Relaxed structures: Fm-3m ThN(100) on F-43m ZnS(100)

2 cells of ThN(100) on 2 of ZnS(100), with [010] along [001]; the film is strained by +4.1% and +4.1% in the plane and −2.4% along its normal. The learned potential PET-MAD placed the film on the substrate, for up to three pairs of terminations. DFT then relaxed up to 6 Å on each side of the interface, with the rest of the substrate held and the rest of the film rigid, and the same atoms of each slab alone.

The interface (10 N, 14 S, 10 Th and 14 Zn atoms), relaxed in r2SCAN+rVV10:
48
Lattice="3.7975 3.7975 0 -3.7975 3.7975 0 0 0 43.2" pbc="T T F"
Zn 1.893 1.901 7.187
S -0.215 1.901 7.387
S 0.205 5.699 7.383
Zn -0.002 0.001 8.774
Zn -0.002 3.801 8.774
S -1.901 3.815 10.126
S 1.896 3.783 10.124
Zn -1.898 1.899 11.464
Zn 1.899 1.901 11.485
S 0 1.899 12.807
S 0 5.696 12.807
Zn 0 0 14.15
Zn 0 3.797 14.15
S -1.899 3.798 15.493
S 1.899 3.797 15.493
Zn -1.899 1.899 16.835
Zn 1.899 1.899 16.835
S 0 1.899 18.178
S 0 5.696 18.178
Zn -3.796 3.798 19.526
Zn -0.002 3.797 19.512
S -1.887 3.797 20.863
S 1.887 3.797 20.861
Zn -1.893 1.893 22.205
Zn 1.904 1.904 22.205
S 0.014 1.737 23.582
S 0.014 5.857 23.582
Zn -0.584 3.797 24.339
Th 1.734 1.977 26.116
Th 1.734 5.617 26.116
N 0.025 3.797 26.33
N 3.281 3.797 26.453
N 1.698 1.88 28.496
N 1.699 5.713 28.496
Th -0.213 3.797 28.727
Th 3.626 3.797 28.731
Th 1.706 1.898 31.189
N -0.193 3.796 31.189
N 3.605 3.796 31.189
Th 1.706 5.695 31.189
Th -0.19 3.795 33.636
Th 3.608 3.795 33.636
N 1.707 1.897 33.78
N 1.707 5.694 33.78
N -0.187 3.797 36.023
N 3.61 3.797 36.023
Th 1.708 1.893 36.085
Th 1.708 5.691 36.085

The strained slab of Fm-3m ThN(100) alone (10 N and 10 Th atoms), relaxed in r2SCAN+rVV10:
20
Lattice="3.7975 3.7975 0 -3.7975 3.7975 0 0 0 23.04" pbc="T T F"
Th 1.817 2.001 6.585
N 0.229 3.805 6.643
N 3.405 3.802 6.642
Th 1.816 5.607 6.585
N 1.818 1.944 8.879
N 1.817 5.665 8.879
Th -0.132 3.804 9.082
Th 3.764 3.804 9.082
Th 1.817 1.906 11.525
N -0.081 3.804 11.525
N 3.716 3.804 11.525
Th 1.817 5.703 11.525
Th -0.078 3.803 13.973
Th 3.719 3.803 13.973
N 1.818 1.905 14.117
N 1.818 5.702 14.117
Th 1.819 1.901 16.422
N -0.076 3.805 16.36
N 3.722 3.805 16.36
Th 1.819 5.699 16.422

The interface (10 N, 14 S, 10 Th and 14 Zn atoms), relaxed in r2SCAN+rVV10:
48
Lattice="3.7975 3.7975 0 -3.7975 3.7975 0 0 0 44.8" pbc="T T F"
S -0.004 1.899 7.194
Zn -0.004 0.452 8.803
Zn -0.002 3.349 8.802
S -1.901 3.801 10.065
S 1.893 3.801 10.067
Zn -1.876 5.699 11.419
Zn 1.87 5.699 11.421
S -0.003 1.899 12.747
S -0.003 5.697 12.776
Zn 0 0 14.102
Zn 0 3.797 14.102
S -1.899 3.798 15.445
S 1.899 3.797 15.445
Zn -1.899 1.899 16.787
Zn 1.899 1.899 16.787
S 0 1.899 18.13
S 0 5.696 18.13
Zn 0 0 19.473
Zn 0 3.797 19.473
S -1.898 3.798 20.775
S 1.898 3.798 20.842
Zn -1.897 1.957 22.157
Zn -1.897 5.638 22.157
S 0.002 1.89 23.491
S 0.002 5.706 23.491
Zn 0.497 3.798 24.799
Zn 3.203 3.798 24.794
S -1.877 3.798 25.765
Th 1.929 2.028 27.677
Th 1.929 5.568 27.677
N 0.369 3.799 28.08
N 3.492 3.797 28.078
N -1.868 1.94 30.168
N -1.868 5.656 30.168
Th -3.743 3.798 30.352
Th 0.008 3.798 30.352
Th -1.867 1.899 32.831
N -3.766 3.798 32.831
N 0.032 3.798 32.831
Th -1.867 5.697 32.831
Th -3.763 3.797 35.279
Th 0.035 3.797 35.279
N -1.866 1.898 35.422
N -1.866 5.696 35.422
Th -1.865 1.895 37.727
N -3.76 3.799 37.665
N 0.037 3.799 37.665
Th -1.865 5.692 37.727
